Relaxed surfaces of Sc3HfH8 (Pm-3m)

Miller indices refer to the conventional cell with roughly a = 4.8 Å. A slab's termination, or an adsorbate's site, needn't be the most stable one. Unless it was free, the lattice is the bulk crystal's, which may come from another functional.

A (111) slab (32 H, 4 Hf and 12 Sc atoms), relaxed in r2SCAN:
48
Lattice="6.7021 0 0 3.351 5.8042 0 0 0 24.6342" pbc="T T F"
H 0 0 7.39
H 5.094 2.941 7.389
H 8.31 2.941 7.389
H 6.702 5.726 7.389
Sc 1.662 0.96 8.277
Sc 5.04 0.96 8.277
Sc 3.351 3.885 8.277
Hf 6.702 3.869 8.314
H 3.351 1.935 8.871
H 6.702 1.952 8.868
H 5.042 4.828 8.868
H 8.363 4.828 8.868
H 6.702 3.869 10.243
H 1.698 0.98 10.275
H 5.004 0.98 10.275
H 3.351 3.844 10.275
Hf 3.351 1.935 10.961
Sc 6.702 1.931 10.971
Sc 5.023 4.839 10.971
Sc 8.381 4.839 10.971
H 3.351 0.028 11.626
H 1.699 2.888 11.626
H 5.003 2.888 11.626
H 0 0 11.679
H 3.351 1.935 12.955
H 6.702 1.907 13.008
H 5.003 4.851 13.008
H 8.401 4.851 13.008
Hf 0 0 13.673
Sc 3.351 0.004 13.663
Sc 1.679 2.9 13.663
Sc 5.023 2.9 13.663
H 1.653 0.955 14.359
H 5.049 0.955 14.359
H 3.351 3.895 14.359
H 6.702 3.869 14.391
H 0 0 15.763
H 5.042 2.911 15.766
H 8.363 2.911 15.766
H 6.702 5.787 15.766
Hf 6.702 3.869 16.32
Sc 1.689 0.975 16.357
Sc 5.013 0.975 16.357
Sc 3.351 3.854 16.357
H 3.351 1.935 17.244
H 6.702 2.013 17.245
H 5.094 4.798 17.245
H 8.31 4.798 17.245

A (221) slab (56 H, 7 Hf and 21 Sc atoms), relaxed in r2SCAN with the first 32 atoms held:
84
Lattice="6.7021 0 0 3.351 10.0531 0 0 0 26.0801" pbc="T T F"
Sc 3.351 2.234 11.049
Hf 6.702 2.234 11.049
H 1.652 3.335 11.438
H 5.05 3.335 11.438
H 3.351 8.37 11.416
H 6.702 8.354 11.46
Sc 5.027 9.495 11.839
Sc 8.378 9.495 11.839
H 6.702 0.582 12.217
H 5.05 5.601 12.239
H 8.354 5.601 12.239
H 3.351 0.566 12.261
Sc 3.351 6.702 12.628
Hf 6.702 6.702 12.628
H 3.351 2.769 13.04
H 6.702 2.785 12.996
H 5.05 7.803 13.018
H 8.354 7.803 13.018
Sc 1.676 3.91 13.418
Sc 5.027 3.91 13.418
H 1.699 0.016 13.819
H 5.003 0.016 13.819
H 3.351 5.034 13.841
H 6.702 5.05 13.797
Hf 3.351 1.117 14.208
Sc 6.702 1.117 14.208
H 1.699 2.218 14.597
H 5.003 2.218 14.597
H 3.351 7.237 14.62
H 6.702 7.253 14.575
Sc 5.027 8.378 14.998
Sc 8.378 8.378 14.998
H 1.736 2.153 7.334
H 4.966 2.153 7.334
Sc 6.702 3.261 8.015
Hf 3.351 3.201 8.088
H 1.737 4.413 8.112
H 4.965 4.413 8.112
H 6.702 9.413 8.145
H 3.351 9.355 8.151
Sc 1.687 0.53 8.729
Sc 5.015 0.53 8.729
H 4.97 6.812 8.939
H 8.435 6.812 8.939
H 3.351 1.6 9.101
H 6.702 1.615 9.073
Sc 6.702 7.835 9.533
Hf 3.351 7.854 9.57
H 5.018 8.921 9.848
H 8.386 8.921 9.848
H 3.351 3.907 9.855
H 6.702 3.914 9.858
Sc 5.022 5.066 10.171
Sc 8.382 5.066 10.171
H 6.702 6.141 10.638
H 3.351 6.162 10.612
H 1.652 1.114 10.658
H 5.05 1.114 10.658
H 1.695 4.492 15.441
H 5.007 4.492 15.441
H 3.351 9.518 15.432
H 6.702 9.532 15.389
Hf 3.351 5.549 15.861
Sc 6.702 5.546 15.875
H 3.351 1.674 16.193
H 6.702 1.661 16.21
H 5.008 6.661 16.189
H 8.396 6.661 16.189
Sc 1.664 2.779 16.51
Sc 5.038 2.779 16.51
H 5.016 9.02 16.972
H 8.388 9.02 16.972
H 6.702 3.831 17.079
H 3.351 3.879 17.057
Sc 3.351 0.009 17.325
Hf 6.702 0.004 17.292
H 1.608 1.147 17.923
H 5.094 1.147 17.923
H 3.351 6.173 17.856
H 6.702 6.203 17.92
Sc 5.031 7.379 18.009
Sc 8.373 7.379 18.009
H 3.351 8.534 18.695
H 6.702 8.467 18.72
